Relaxed structures: F-43m SiGe(110) on Pm-3m SrTiO3(110)

1 cell of SiGe(110) on 1 of SrTiO3(110), with [1-10] along [001]; the film is strained by −0.2% and −0.2% in the plane and +0.2% along its normal. The learned potential PET-MAD placed the film on the substrate, for up to three pairs of terminations. DFT then relaxed up to 6 Å on each side of the interface, with the rest of the substrate held and the rest of the film rigid, and the same atoms of each slab alone.

The strained slab of F-43m SiGe(110) alone (Ge12H2Si12), relaxed in r2SCAN+rVV10:
26
Lattice="3.902 0 0 0 5.5182 0 0 0 38.4" pbc="T T F"
Ge 3.849 1.679 7.678
Si 1.898 2.865 8.436
Si 3.851 0.564 9.87
Ge 1.9 4.692 9.929
Ge 3.85 1.892 11.876
Si 1.899 3.284 11.903
Si 3.851 0.533 13.858
Ge 1.899 4.669 13.858
Ge 3.85 1.91 15.817
Si 1.9 3.292 15.817
Si 3.851 0.533 17.777
Ge 1.899 4.669 17.776
Ge 3.85 1.91 19.735
Si 1.9 3.292 19.736
Si 3.851 0.533 21.695
Ge 1.899 4.669 21.695
Ge 3.85 1.91 23.654
Si 1.9 3.292 23.654
Si 3.853 0.535 25.611
Ge 1.903 4.67 25.61
Ge 3.857 1.913 27.563
Si 1.905 3.293 27.568
Si 3.857 0.53 29.503
Ge 1.906 4.697 29.49
H 3.858 1.41 30.709
H 1.908 3.799 30.738
